Relaxed structures from a DFT study of these cases:
- an O vacancy with 2 N in place of 2 O beside it near the interface of amorphous HfO2 on amorphous In2O3
- an O vacancy near the interface of amorphous HfO2 on amorphous In2O3

They can include metastable forms and reference structures, such as a clean host or a free molecule. Learned potentials proposed many of the starting structures, and made any amorphous part.

A periodic cell (Hf40In52N2O155, charge +1, net moment 1 μB), relaxed in r2SCAN:
249
Lattice="11 0 0 0 11 0 0 0 26.2338" pbc="T T T"
O 10.888 9.486 -0.001
O 9.535 7.132 0.237
Hf 7.726 8.146 0.178
O 5.856 9.458 0.247
Hf 5.68 5.414 0.321
O 0.005 4.581 0.434
In 1.863 5.674 0.475
O 3.977 6.392 0.501
In 9.831 0.229 0.63
O 1.056 0.808 0.592
O 7.719 0.901 0.746
O 2.716 3.668 1.004
O 2.808 9.63 1.124
In 5.713 0.326 1.388
In 0.76 2.899 1.432
In 4.345 8.246 1.364
O 3.761 1.253 1.597
O 6.561 7.161 1.632
O 8.691 9.351 1.62
O 9.897 1.989 1.911
In 10.751 8.275 1.86
In 7.902 2.842 2.042
O 1.523 7.145 2.045
O 5.601 4.562 2.114
In 2.117 0.108 2.458
O 6.088 1.977 2.66
In 4.193 3.032 2.701
O 0.974 4.666 2.966
O 0.236 10.08 3.063
O 8.184 4.649 3.21
O 5.62 10.105 3.184
O 1.334 1.898 3.314
In 7.495 9.144 3.26
O 4.315 7.379 3.36
In 6.304 5.994 3.472
In 10.134 5.294 3.628
In 2.368 6.35 3.749
O 9.964 7.39 3.669
In 10.264 1.413 3.943
O 8.235 1.936 4.078
O 3.497 4.463 4.177
O 7.076 7.601 4.494
O 2.713 10.479 4.477
In 6.345 0.875 4.571
O 4.345 1.95 4.647
In 1.578 3.523 4.689
In 4.28 8.958 4.812
O 10.394 3.388 4.911
O 7.945 10.362 4.882
In 0.833 9.525 5.037
O 2.272 7.955 5.219
In 8.156 3.67 5.315
O 6.327 5.017 5.418
O 1.301 5.516 5.602
In 8.892 7.51 5.554
O 10.727 0.395 5.677
In 4.77 3.642 5.837
O 9.217 5.493 5.754
In 3.253 0.772 6.112
O 5.146 10.588 6.078
O 6.698 2.387 6.2
O 1.879 2.443 6.433
O 10.376 8.774 6.44
O 4.617 7.822 6.628
In 9.021 10.469 6.621
In 2.636 6.65 6.947
In 10.782 4.81 6.96
In 5.993 6.242 7.217
O 7.629 7.787 7.194
O 4.132 5.1 7.284
In 0.347 1.493 7.517
O 4.247 2.235 7.477
O 1.882 10.748 7.511
O 9.871 3.049 7.732
In 5.785 9.242 7.835
In 6.09 1.353 7.891
O 7.431 10.709 7.994
O 1.497 4.806 8.203
O 10.149 10.979 8.373
O 1.539 7.504 8.469
In 0.366 9.185 8.546
In 3.005 3.507 8.576
O 7.237 5.013 8.614
O 9.925 5.795 8.752
O 4.701 10.81 8.867
In 8.233 7.075 9.108
O 5.955 7.516 9.065
O 1.542 1.992 9.358
In 2.698 0.155 9.469
In 9.043 3.87 9.486
O 9.554 8.724 9.639
O 6.557 2.12 9.757
In 0.847 5.921 9.808
In 8.629 10.696 9.941
In 6.058 4.229 10.173
O 4.079 3.924 10.258
O 1.341 9.886 10.36
O 9.37 1.701 10.56
O 6.708 9.817 10.611
In 5.54 0.515 10.774
O 10.52 4.265 11
In 0.362 2.379 11.058
In 5.747 7.898 11.136
O 7.938 7.179 11.213
O 3.65 7.467 11.216
O 3.571 0.766 11.298
O 7.866 4.108 11.289
O 1.888 4.929 11.415
O 0.474 7.198 11.403
O 5.801 5.771 11.68
In 9.677 8.22 11.788
In 2.025 8.586 11.841
In 3.765 5.431 11.962
O 8.891 10.19 12.084
In 8.077 2.295 12.257
O 6.484 1.005 12.532
In 0.296 5.444 12.763
In 7.691 5.699 12.775
O 1.196 1.835 12.868
In 3.307 2.064 12.869
O 4.447 3.693 13.145
O 5.803 8.625 13.158
O 0.134 9.054 13.281
In 7.118 10.172 13.346
O 9.563 6.64 13.357
O 3.079 9.029 13.568
In 10.125 10.849 13.692
N 9.388 1.812 13.807
O 7.183 3.596 14.016
N 1.3 4.181 14.152
O 4.055 6.093 14.184
O 3.709 0.962 14.566
O 6.787 6.069 14.613
O 0.88 6.519 14.643
Hf 0.167 2.55 14.725
Hf 4.517 8.111 14.739
Hf 5.397 4.382 14.807
O 8.823 9.371 14.793
In 2.236 10.424 14.809
Hf 10.517 7.911 15.03
O 6.964 0.425 15.156
O 0.533 0.489 15.199
Hf 7.991 2.342 15.472
Hf 2.448 5.545 15.516
O 9.744 3.774 15.568
O 6.172 8.478 15.834
O 1.12 8.847 15.763
O 3.535 3.86 15.878
O 3.845 9.783 16.086
Hf 4.941 0.688 16.187
O 5.909 2.693 16.171
O 9.286 6.621 16.255
O 3.337 7.234 16.315
O 9.19 1.016 16.5
Hf 7.176 6.92 16.452
O 0.897 2.437 16.643
Hf 8.142 10.248 16.596
O 5.684 5.438 16.708
Hf 9.436 4.803 17.249
O 10.142 9.77 17.155
O 8.052 3.336 17.361
O 1.723 5.102 17.353
Hf 2.296 8.579 17.387
Hf 0.08 0.716 17.479
O 6.231 10.748 17.462
O 3.688 1.246 17.613
Hf 2.567 3.152 17.648
O 7.948 8.464 17.737
O 1.637 10.47 17.87
Hf 6.259 4.056 17.97
O 0.662 7.536 18.127
O 7.675 5.682 18.219
O 4.406 3.524 18.522
O 10.608 4.488 18.782
Hf 9.983 8.652 18.846
O 8.377 10.544 18.842
O 1.5 1.691 18.988
O 10.07 1.599 19.064
Hf 6.548 9.73 19.139
O 3.216 9.069 19.199
O 5.869 7.864 19.335
Hf 2.948 0.197 19.376
Hf 1.207 5.859 19.355
O 2.129 3.927 19.623
O 3.152 6.287 19.557
O 9.061 7.226 19.912
O 4.974 10.79 19.905
Hf 0.237 2.963 20.134
O 6.163 4.494 20.056
Hf 7.168 6.429 20.193
O 10.496 9.958 20.255
Hf 8.919 0.66 20.456
Hf 4.104 3.721 20.502
Hf 4.042 7.684 20.489
O 7.199 1.845 20.62
O 0.503 7.473 20.622
O 3.688 1.758 20.774
O 7.159 10.27 21.089
O 0.295 4.95 21.177
O 1.95 10.78 21.204
O 8.438 5.168 21.296
O 9.578 2.537 21.365
Hf 5.618 0.828 21.546
O 5.501 6.668 21.477
Hf 0.868 9.133 21.727
Hf 7.46 3.53 21.849
Hf 9.908 6.563 21.831
O 1.091 2.502 21.995
O 3.196 4.741 21.977
O 7.811 7.625 21.997
O 2.8 8.093 22.015
O 5.374 2.903 22.154
O 9.317 0.159 22.397
O 10.03 8.556 22.632
O 4.262 10.961 22.736
Hf 2.46 1.085 22.828
Hf 8.056 9.581 22.883
Hf 1.321 4.467 23.009
O 6.47 4.811 23.211
O 0.684 6.497 23.188
Hf 10.23 1.822 23.303
Hf 6.477 6.832 23.353
O 6.792 0.358 23.548
O 8.208 2.815 23.542
Hf 4.448 4.408 23.604
O 6.173 8.859 23.642
O 0.802 0.625 23.817
O 2.999 2.833 23.819
O 1.187 9.067 23.804
O 9.253 6.299 23.886
O 4.551 6.456 23.907
O 10.763 3.693 24.016
Hf 2.643 7.331 23.971
O 2.502 5.242 24.513
Hf 5.035 10.322 24.532
Hf 10.497 7.89 24.663
O 8.61 9.034 24.794
O 3.128 0.426 24.874
O 3.552 8.91 24.912
O 9.361 1.169 25.049
Hf 7.424 1.788 25.105
In 9.415 4.793 25.354
O 6.905 6.568 25.387
O 4.993 3.865 25.492
O 5.476 1.131 25.602
O 1.314 7.406 25.595
Hf 1.804 10.062 25.577
In 3.54 2.239 25.876
O 7.795 3.682 26.228

A periodic cell (Hf40In52N2O155, charge +3, net moment 1 μB), relaxed in r2SCAN:
249
Lattice="11 0 0 0 11 0 0 0 26.2338" pbc="T T T"
O 10.867 9.481 0.009
Hf 7.706 8.146 0.173
O 5.847 9.489 0.247
Hf 5.596 5.454 0.31
O 9.513 7.162 0.288
In 1.844 5.602 0.425
O 10.953 4.562 0.459
In 9.782 0.209 0.634
O 1.039 0.787 0.583
O 3.895 6.414 0.559
O 7.701 0.907 0.748
O 2.676 3.64 0.993
O 2.702 9.547 1.198
In 0.721 2.818 1.292
In 5.715 0.351 1.385
In 4.369 8.289 1.358
O 3.753 1.244 1.59
O 6.478 7.216 1.633
O 8.638 9.383 1.636
O 9.867 1.981 1.901
In 10.646 8.344 1.87
In 7.885 2.875 2.034
O 5.574 4.588 2.101
O 1.421 7.088 2.066
In 2.099 0.14 2.46
O 6.08 2 2.669
In 4.178 3.045 2.686
O 1.008 4.981 2.934
O 0.198 10.144 3.055
O 1.328 2.021 3.244
O 8.15 4.704 3.183
O 5.565 10.143 3.198
In 7.445 9.201 3.283
O 4.285 7.45 3.383
In 6.293 6.025 3.458
In 10.077 5.38 3.593
O 9.964 7.475 3.702
In 2.437 6.428 3.826
In 10.261 1.498 3.935
O 8.231 2.026 4.113
O 3.491 4.502 4.153
O 7.075 7.628 4.486
O 2.649 10.566 4.499
In 6.316 0.946 4.592
In 1.588 3.605 4.649
O 4.316 2.002 4.654
O 10.44 3.513 4.793
In 4.239 9.052 4.819
O 7.878 10.433 4.903
In 0.767 9.588 5.029
O 2.232 8.043 5.23
In 8.115 3.744 5.331
O 6.301 5.074 5.421
O 1.347 5.561 5.639
In 8.861 7.57 5.587
O 10.69 0.487 5.683
O 9.202 5.546 5.726
In 4.749 3.697 5.841
In 3.204 0.852 6.134
O 5.088 10.655 6.109
O 6.663 2.44 6.226
O 1.833 2.539 6.422
O 10.322 8.873 6.446
O 4.575 7.888 6.636
In 8.972 10.569 6.632
In 10.779 4.857 6.915
In 2.631 6.746 6.973
In 5.954 6.308 7.231
O 7.572 7.858 7.202
O 4.09 5.166 7.264
In 0.316 1.582 7.535
O 4.202 2.307 7.495
O 1.845 10.854 7.567
O 9.813 3.127 7.672
In 5.723 9.332 7.839
In 6.048 1.434 7.939
O 7.395 10.782 8.045
O 1.428 4.894 8.272
O 10.1 0.074 8.394
O 1.473 7.607 8.436
In 0.367 9.328 8.541
In 2.97 3.607 8.56
O 7.167 5.102 8.642
O 9.811 5.862 8.662
O 4.683 10.895 8.938
In 8.168 7.172 9.123
O 5.909 7.637 9.092
O 1.51 2.103 9.361
In 2.677 0.275 9.532
In 9.008 3.926 9.478
In 0.632 6.102 9.7
O 9.602 8.748 9.657
O 6.468 2.254 9.792
In 8.618 10.764 9.964
O 3.971 4.24 10.223
In 6.006 4.327 10.224
O 1.37 9.921 10.389
O 9.384 1.879 10.566
O 6.679 9.928 10.758
In 5.491 0.647 10.857
O 10.626 4.47 10.924
In 0.404 2.537 11.095
O 7.939 7.281 11.223
O 3.575 7.422 11.249
In 5.686 7.961 11.156
O 3.527 1.025 11.313
O 7.888 4.217 11.305
O 0.593 7.101 11.476
O 5.791 5.856 11.707
In 9.728 8.239 11.801
In 2.032 8.64 11.898
O 8.989 10.249 12.013
O 1.978 4.319 12.103
In 3.751 5.464 12.057
In 8.093 2.415 12.308
O 6.553 1.083 12.548
In 0.234 5.475 12.848
In 7.663 5.811 12.782
O 1.055 1.746 12.904
In 3.147 2.29 12.933
O 4.594 3.701 13.126
O 5.828 8.635 13.17
In 7.157 10.2 13.233
O 0.177 9.051 13.279
O 9.548 6.683 13.37
O 3.149 9.096 13.567
In 10.198 10.89 13.611
N 9.37 1.807 13.854
O 7.239 3.611 14.086
O 4.036 6.13 14.206
N 1.329 4.186 14.29
O 3.649 1.081 14.582
O 6.743 6.089 14.62
Hf 0.13 2.511 14.748
O 0.867 6.513 14.675
O 8.82 9.387 14.66
Hf 5.429 4.373 14.825
Hf 4.568 8.159 14.764
In 2.279 10.47 14.825
O 6.939 0.405 15.135
Hf 10.495 8.031 15.147
O 0.513 0.453 15.237
Hf 7.98 2.297 15.519
O 9.751 3.75 15.603
Hf 2.489 5.609 15.591
O 1.24 8.806 15.727
O 6.271 8.521 15.82
O 3.529 3.88 15.878
O 3.918 9.819 16.054
Hf 4.942 0.701 16.17
O 5.912 2.691 16.19
O 9.268 6.612 16.268
O 3.424 7.263 16.388
O 9.178 0.913 16.513
Hf 7.173 6.89 16.473
Hf 8.082 10.159 16.51
O 0.885 2.41 16.663
O 5.696 5.42 16.738
O 10.089 9.476 16.92
Hf 9.436 4.788 17.275
O 8.067 3.3 17.397
O 1.749 5.104 17.392
Hf 2.286 8.546 17.443
Hf 0.079 0.709 17.467
O 6.26 10.782 17.473
O 3.676 1.226 17.615
Hf 2.576 3.139 17.662
O 7.873 8.424 17.773
O 1.587 10.431 17.876
Hf 6.272 4.03 17.996
O 7.684 5.657 18.241
O 0.664 7.52 18.151
O 4.409 3.505 18.53
O 10.623 4.471 18.794
Hf 9.911 8.644 18.804
O 8.482 10.451 18.796
O 1.501 1.673 18.985
O 10.072 1.586 19.051
Hf 6.575 9.719 19.122
O 3.209 9.064 19.228
Hf 2.953 0.185 19.382
Hf 1.216 5.844 19.392
O 5.865 7.87 19.385
O 2.137 3.905 19.642
O 3.161 6.283 19.584
O 9.092 7.199 19.909
O 4.984 10.768 19.903
Hf 0.241 2.94 20.138
O 6.165 4.48 20.073
Hf 7.173 6.418 20.207
O 10.514 9.911 20.23
Hf 8.938 0.625 20.441
Hf 4.106 3.706 20.51
Hf 4.052 7.677 20.523
O 7.214 1.819 20.606
O 0.545 7.421 20.681
O 3.693 1.738 20.775
O 7.201 10.256 21.055
O 0.294 4.915 21.201
O 1.951 10.761 21.211
O 8.442 5.151 21.305
O 9.586 2.501 21.362
Hf 5.626 0.81 21.534
O 5.503 6.636 21.509
Hf 0.865 9.111 21.729
Hf 7.472 3.505 21.842
Hf 9.92 6.54 21.843
O 1.093 2.469 22.005
O 3.203 4.726 21.996
O 7.818 7.607 21.994
O 2.817 8.077 22.062
O 5.387 2.88 22.153
O 9.339 0.124 22.381
O 10.036 8.529 22.646
O 4.268 10.945 22.735
Hf 2.465 1.057 22.827
Hf 8.061 9.56 22.875
Hf 1.327 4.436 23.017
O 6.485 4.779 23.231
O 0.666 6.454 23.238
Hf 10.243 1.781 23.296
Hf 6.5 6.801 23.365
O 6.8 0.333 23.528
O 8.236 2.807 23.543
Hf 4.466 4.383 23.605
O 6.175 8.832 23.646
O 0.814 0.584 23.828
O 3.011 2.807 23.82
O 1.183 9.025 23.83
O 9.225 6.279 23.908
O 10.791 3.641 24.046
O 4.574 6.422 23.973
Hf 2.65 7.31 24
O 2.504 5.216 24.528
Hf 5.038 10.307 24.523
Hf 10.488 7.859 24.682
O 8.602 9.015 24.794
O 3.132 0.391 24.894
O 9.36 1.131 25.042
O 3.55 8.887 24.961
Hf 7.429 1.769 25.09
In 9.389 4.719 25.308
O 6.897 6.555 25.416
O 4.969 3.867 25.515
O 5.478 1.13 25.579
O 1.302 7.378 25.636
Hf 1.79 10.037 25.575
In 3.554 2.221 25.86
O 7.803 3.634 26.213

A periodic cell (Hf40In52N2O155, charge +3, net moment 1 μB), relaxed in r2SCAN:
249
Lattice="11 0 0 0 11 0 0 0 26.2338" pbc="T T T"
O 10.873 9.474 0.009
Hf 7.715 8.141 0.179
O 5.854 9.482 0.237
Hf 5.578 5.461 0.308
O 9.521 7.155 0.286
O 10.953 4.561 0.475
In 1.841 5.606 0.46
In 9.784 0.203 0.603
O 1.056 0.776 0.567
O 3.886 6.424 0.571
O 7.709 0.894 0.724
O 2.688 3.636 0.991
O 2.71 9.539 1.2
In 0.737 2.805 1.275
In 5.73 0.347 1.37
In 4.385 8.294 1.373
O 3.769 1.238 1.583
O 6.485 7.224 1.638
O 8.652 9.382 1.632
O 9.883 1.964 1.866
In 10.661 8.364 1.882
In 7.907 2.87 2.016
O 5.577 4.599 2.099
O 1.446 7.133 2.085
In 2.116 0.14 2.455
O 6.096 2.007 2.637
In 4.189 3.047 2.683
O 1.051 5.012 2.918
O 0.217 10.157 3.083
O 1.353 2.026 3.226
O 8.171 4.702 3.167
O 5.593 10.143 3.185
In 7.467 9.194 3.285
O 4.306 7.455 3.39
In 6.327 6.019 3.457
In 10.105 5.373 3.565
O 9.96 7.464 3.678
In 2.459 6.443 3.844
In 10.285 1.465 3.896
O 8.255 2.007 4.074
O 3.508 4.505 4.166
O 7.093 7.626 4.492
O 2.696 10.57 4.478
In 6.351 0.952 4.563
O 4.364 2.013 4.639
In 1.585 3.62 4.644
O 10.442 3.496 4.718
In 4.277 9.055 4.821
O 7.909 10.426 4.9
In 0.828 9.62 5.069
In 8.184 3.73 5.31
O 2.276 8.056 5.258
O 6.351 5.071 5.419
O 1.363 5.58 5.632
In 8.902 7.566 5.57
O 10.71 0.495 5.667
O 9.254 5.542 5.725
In 4.78 3.714 5.833
In 3.244 0.866 6.105
O 5.135 10.667 6.091
O 6.714 2.449 6.194
O 1.865 2.527 6.386
O 10.362 8.866 6.451
O 4.633 7.889 6.632
In 9.008 10.562 6.625
In 10.817 4.946 6.98
In 2.678 6.742 6.991
In 6.03 6.316 7.217
O 7.643 7.84 7.201
O 4.172 5.178 7.299
In 0.347 1.596 7.499
O 4.24 2.313 7.472
O 1.874 10.837 7.505
O 9.869 3.17 7.664
In 5.778 9.328 7.812
In 6.091 1.433 7.883
O 7.427 10.777 8.036
O 1.536 4.909 8.225
O 10.141 0.095 8.368
O 1.545 7.623 8.471
In 3.042 3.604 8.595
In 0.345 9.29 8.556
O 7.246 5.118 8.664
O 9.939 5.909 8.743
O 4.719 10.896 8.893
O 5.994 7.65 9.085
In 8.244 7.182 9.15
O 1.556 2.086 9.343
In 2.7 0.236 9.456
In 9.012 3.953 9.461
O 6.582 2.24 9.728
O 9.541 8.839 9.662
In 0.872 6.052 9.794
In 8.642 10.824 9.953
In 6.062 4.329 10.225
O 4.081 3.998 10.3
O 1.329 9.993 10.372
O 9.39 1.856 10.555
In 5.531 0.678 10.768
O 6.695 9.956 10.798
O 10.507 4.374 10.934
In 0.399 2.508 11.033
In 5.697 7.995 11.134
O 3.61 7.522 11.155
O 3.545 0.845 11.306
O 7.959 7.295 11.276
O 7.873 4.234 11.354
O 1.86 5.018 11.447
O 0.446 7.309 11.404
O 5.777 5.884 11.691
In 9.68 8.362 11.845
In 2.035 8.675 11.822
In 3.742 5.516 12.007
O 8.956 10.357 12.058
In 8.115 2.42 12.31
O 6.469 1.181 12.532
In 0.175 5.514 12.622
In 7.631 5.85 12.83
In 3.375 2.095 12.916
O 1.26 2.365 12.923
O 4.456 3.769 13.157
O 5.798 8.647 13.168
In 7.07 10.256 13.182
O 9.591 6.742 13.446
O 0.132 9.112 13.379
O 3.107 9.051 13.547
N 9.445 1.885 13.835
In 10.072 10.892 13.789
O 7.189 3.623 14.119
O 3.9 6.173 14.191
N 0.836 4.846 14.494
O 3.662 0.933 14.578
O 6.592 6.131 14.623
O 8.726 9.354 14.638
Hf 0.185 2.727 14.699
Hf 4.545 8.133 14.735
In 2.179 10.338 14.833
Hf 5.386 4.356 14.85
O 6.926 0.396 15.112
O 0.568 0.547 15.186
Hf 10.354 7.949 15.164
Hf 7.989 2.307 15.531
O 0.343 5.832 15.518
O 9.652 3.709 15.607
O 1.237 8.463 15.638
Hf 2.478 5.621 15.696
O 3.435 3.866 15.828
O 6.225 8.56 15.829
O 3.814 9.763 16.089
Hf 4.923 0.657 16.181
O 5.884 2.654 16.2
O 9.031 6.635 16.251
O 9.183 0.847 16.471
Hf 7.027 6.895 16.54
O 3.509 7.234 16.468
Hf 8.031 10.111 16.491
O 0.883 2.522 16.622
O 5.641 5.339 16.759
O 10.026 9.308 16.819
Hf 9.447 4.842 17.217
Hf 0.101 0.804 17.407
O 8.08 3.298 17.406
Hf 2.286 8.526 17.416
O 6.242 10.77 17.48
O 3.663 1.192 17.619
O 1.976 5.114 17.564
Hf 2.591 3.131 17.71
O 7.799 8.415 17.803
O 1.515 10.41 17.779
Hf 6.289 3.99 18.031
O 0.666 7.494 18.191
O 7.644 5.641 18.264
O 4.419 3.464 18.551
O 10.659 4.495 18.738
Hf 9.906 8.632 18.79
O 8.499 10.431 18.759
O 1.485 1.666 18.934
O 10.066 1.592 19.016
Hf 6.574 9.694 19.124
O 3.13 9.034 19.232
Hf 2.929 0.154 19.374
Hf 1.244 5.839 19.439
O 5.837 7.851 19.375
O 2.132 3.853 19.709
O 3.196 6.224 19.72
O 9.096 7.197 19.899
O 4.947 10.701 19.912
Hf 0.218 2.952 20.126
O 6.153 4.472 20.101
Hf 7.167 6.412 20.217
O 10.512 9.892 20.219
Hf 8.937 0.612 20.408
Hf 4.096 3.701 20.531
O 7.198 1.801 20.575
Hf 4.056 7.692 20.556
O 0.556 7.406 20.726
O 3.691 1.71 20.754
O 7.206 10.242 21.033
O 0.274 4.9 21.206
O 1.937 10.761 21.196
O 9.571 2.494 21.334
O 8.437 5.143 21.3
Hf 5.612 0.788 21.52
O 5.511 6.655 21.531
Hf 0.859 9.108 21.74
Hf 7.459 3.49 21.823
Hf 9.915 6.535 21.85
O 1.072 2.457 21.999
O 3.198 4.707 22.03
O 7.829 7.599 21.992
O 2.819 8.083 22.093
O 5.373 2.852 22.155
O 9.336 0.117 22.349
O 10.036 8.526 22.654
O 4.257 10.929 22.727
Hf 2.458 1.05 22.824
Hf 8.062 9.555 22.871
Hf 1.321 4.423 23.035
O 6.479 4.763 23.219
Hf 10.236 1.771 23.272
O 0.647 6.427 23.263
Hf 6.523 6.784 23.38
O 6.793 0.316 23.502
O 8.229 2.784 23.515
Hf 4.465 4.37 23.622
O 6.178 8.817 23.637
O 0.806 0.564 23.806
O 2.995 2.794 23.829
O 1.181 9.007 23.841
O 9.199 6.274 23.905
O 4.591 6.402 24.006
Hf 2.656 7.294 24.02
O 10.781 3.622 24.055
O 2.501 5.204 24.546
Hf 5.039 10.292 24.512
Hf 10.49 7.849 24.688
O 8.601 9.009 24.791
O 3.13 0.377 24.884
O 9.353 1.105 25.008
O 3.557 8.874 24.964
Hf 7.429 1.762 25.073
In 9.397 4.723 25.316
O 6.906 6.542 25.43
O 4.975 3.853 25.527
O 5.48 1.117 25.559
O 1.305 7.37 25.647
Hf 1.799 10.023 25.579
In 3.556 2.204 25.861
O 7.823 3.611 26.194

A periodic cell (Hf40In52N2O155, charge +4), relaxed in r2SCAN:
249
Lattice="11 0 0 0 11 0 0 0 26.2338" pbc="T T T"
O 10.874 9.495 0.001
Hf 7.722 8.146 0.212
O 5.849 9.471 0.241
Hf 5.624 5.449 0.324
O 9.532 7.139 0.252
O 10.996 4.596 0.45
In 1.838 5.692 0.533
O 3.93 6.424 0.504
In 9.828 0.244 0.643
O 1.055 0.828 0.588
O 7.721 0.904 0.757
O 2.717 3.686 1.011
O 2.792 9.664 1.126
In 5.717 0.345 1.385
In 0.764 2.909 1.422
In 4.321 8.277 1.357
O 3.772 1.276 1.597
O 6.522 7.184 1.625
O 8.691 9.36 1.64
O 9.903 2.011 1.907
In 10.758 8.32 1.876
In 7.912 2.868 2.038
O 5.598 4.599 2.115
O 1.529 7.207 2.064
In 2.12 0.148 2.456
O 6.093 2.014 2.647
In 4.196 3.068 2.697
O 0.992 4.733 2.972
O 0.223 10.148 3.072
O 8.194 4.69 3.203
O 5.629 10.16 3.212
O 1.349 1.948 3.317
In 7.507 9.211 3.292
O 4.316 7.427 3.363
In 6.304 6.042 3.465
In 10.14 5.346 3.612
O 10.013 7.445 3.705
In 2.377 6.404 3.764
In 10.283 1.455 3.939
O 8.252 1.974 4.073
O 3.509 4.51 4.183
O 7.105 7.638 4.488
O 2.717 10.536 4.484
In 6.357 0.942 4.559
O 4.365 2.002 4.655
In 1.588 3.58 4.685
In 4.279 9.021 4.787
O 10.412 3.438 4.921
O 7.925 10.411 4.939
In 0.831 9.57 5.03
O 2.276 8.016 5.229
In 8.176 3.727 5.286
O 6.34 5.078 5.422
O 1.341 5.562 5.648
In 8.916 7.564 5.56
O 10.745 0.457 5.691
In 4.782 3.709 5.827
O 9.226 5.545 5.768
In 3.261 0.838 6.1
O 5.157 10.658 6.102
O 6.724 2.456 6.193
O 1.913 2.531 6.455
O 10.387 8.846 6.476
O 4.631 7.878 6.61
In 9.038 10.546 6.641
In 2.665 6.733 6.949
In 10.8 4.884 6.967
In 6.02 6.317 7.189
O 7.634 7.868 7.187
O 4.157 5.166 7.308
In 0.37 1.578 7.497
O 4.275 2.291 7.489
O 1.904 10.813 7.524
O 9.899 3.132 7.774
In 5.798 9.323 7.756
In 6.124 1.427 7.868
O 7.459 10.781 8.076
O 1.496 4.862 8.273
O 10.176 0.091 8.389
In 3.041 3.584 8.544
O 1.578 7.6 8.49
In 0.379 9.275 8.529
O 7.222 5.131 8.671
O 9.925 5.921 8.756
O 4.762 10.877 8.908
In 8.241 7.206 9.115
O 5.988 7.665 9.067
O 1.604 2.049 9.364
In 8.986 3.996 9.449
In 2.739 0.202 9.451
O 6.596 2.265 9.731
O 9.552 8.854 9.661
In 0.869 6.043 9.797
In 8.681 10.838 9.939
In 6.028 4.331 10.203
O 4.027 4.027 10.304
O 1.341 9.982 10.377
O 9.405 1.82 10.639
In 5.57 0.686 10.746
O 10.515 4.341 10.898
O 6.684 9.935 10.872
In 0.421 2.486 10.993
O 3.583 7.476 11.148
In 5.654 7.988 11.092
O 7.941 7.327 11.243
O 3.591 0.78 11.323
O 7.868 4.266 11.365
O 0.419 7.302 11.397
O 1.788 5.016 11.684
O 5.749 5.88 11.684
In 9.674 8.388 11.807
In 2.03 8.651 11.802
In 3.724 5.488 12.002
O 8.957 10.374 12.07
In 8.131 2.447 12.3
O 6.504 1.181 12.541
In 10.993 5.521 12.579
In 7.588 5.92 12.781
In 3.429 2.042 12.899
O 1.287 2.262 12.912
In 7.034 10.204 13.113
O 4.452 3.746 13.168
O 5.807 8.558 13.178
O 9.526 6.802 13.436
O 0.138 9.138 13.392
O 3.116 8.994 13.541
In 10.015 10.894 13.792
N 9.436 1.956 13.937
O 7.16 3.538 14.126
O 3.973 6.145 14.242
O 3.593 0.914 14.603
N 0.287 4.766 14.614
O 6.677 6.055 14.644
O 8.715 9.362 14.644
Hf 0.285 2.519 14.658
Hf 4.559 8.118 14.74
Hf 5.391 4.336 14.843
In 2.159 10.274 14.807
O 0.683 6.086 15.002
O 6.835 0.309 15.096
O 0.542 0.486 15.177
Hf 10.367 8.026 15.153
Hf 7.81 2.111 15.444
O 10.203 4.277 15.414
O 1.253 8.484 15.68
O 3.404 3.865 15.82
Hf 2.572 5.674 15.78
O 6.242 8.506 15.832
O 3.806 9.729 16.093
Hf 4.836 0.593 16.226
O 5.837 2.598 16.227
O 9.159 6.653 16.274
O 9.115 0.837 16.454
Hf 7.08 6.857 16.525
Hf 8 10.061 16.517
O 0.823 2.457 16.629
O 3.538 7.216 16.551
O 5.659 5.316 16.767
O 10.037 9.365 16.829
O 8.171 3.386 17.055
Hf 9.446 4.894 17.307
Hf 0.033 0.755 17.467
O 1.792 5.083 17.492
Hf 2.272 8.537 17.485
O 6.219 10.749 17.482
O 3.611 1.193 17.638
Hf 2.542 3.107 17.728
O 7.817 8.381 17.785
O 1.499 10.404 17.812
Hf 6.303 3.934 17.992
O 7.686 5.585 18.245
O 0.651 7.489 18.18
O 4.404 3.504 18.494
O 10.604 4.496 18.803
Hf 9.906 8.627 18.81
O 8.481 10.417 18.752
O 10.016 1.617 19.013
O 1.444 1.659 18.952
Hf 6.555 9.691 19.154
O 3.137 9.062 19.258
Hf 2.912 0.163 19.44
O 5.838 7.847 19.36
Hf 1.216 5.843 19.472
O 3.154 6.28 19.617
O 2.128 3.865 19.671
O 9.068 7.196 19.881
O 4.95 10.708 19.927
O 6.162 4.447 20.036
Hf 0.21 2.944 20.175
Hf 7.154 6.401 20.237
O 10.508 9.917 20.201
Hf 8.919 0.608 20.43
Hf 4.114 3.692 20.518
O 7.192 1.809 20.551
Hf 4.049 7.673 20.556
O 3.683 1.721 20.732
O 0.514 7.417 20.699
O 7.214 10.249 21.032
O 0.285 4.898 21.207
O 1.911 10.778 21.218
O 9.56 2.484 21.347
O 8.437 5.129 21.28
O 5.497 6.625 21.495
Hf 5.624 0.789 21.557
Hf 7.459 3.485 21.84
Hf 0.851 9.107 21.751
Hf 9.897 6.532 21.873
O 1.071 2.46 22.006
O 3.198 4.703 21.98
O 7.808 7.586 21.977
O 5.372 2.856 22.132
O 2.789 8.078 22.057
O 9.334 0.119 22.359
O 10.017 8.532 22.636
O 4.238 10.944 22.723
Hf 2.451 1.071 22.864
Hf 8.052 9.561 22.89
Hf 1.321 4.432 23.059
O 6.467 4.779 23.188
O 0.641 6.444 23.239
Hf 10.216 1.781 23.313
Hf 6.511 6.799 23.394
O 6.774 0.332 23.479
O 8.206 2.768 23.519
Hf 4.447 4.402 23.619
O 6.157 8.836 23.599
O 2.975 2.831 23.826
O 1.169 9.042 23.818
O 0.799 0.596 23.851
O 9.195 6.285 23.889
O 4.575 6.437 23.943
O 10.749 3.652 24.032
Hf 2.641 7.317 24.018
O 2.514 5.232 24.522
Hf 5.032 10.302 24.526
Hf 10.485 7.878 24.689
O 8.581 9.008 24.787
O 3.137 0.427 24.875
O 3.543 8.908 24.927
O 9.338 1.108 25.029
Hf 7.422 1.792 25.12
In 9.416 4.787 25.363
O 6.909 6.554 25.411
O 4.996 3.861 25.501
O 5.488 1.119 25.574
O 1.3 7.395 25.614
Hf 1.787 10.081 25.578
In 3.544 2.242 25.886
O 7.825 3.639 26.206
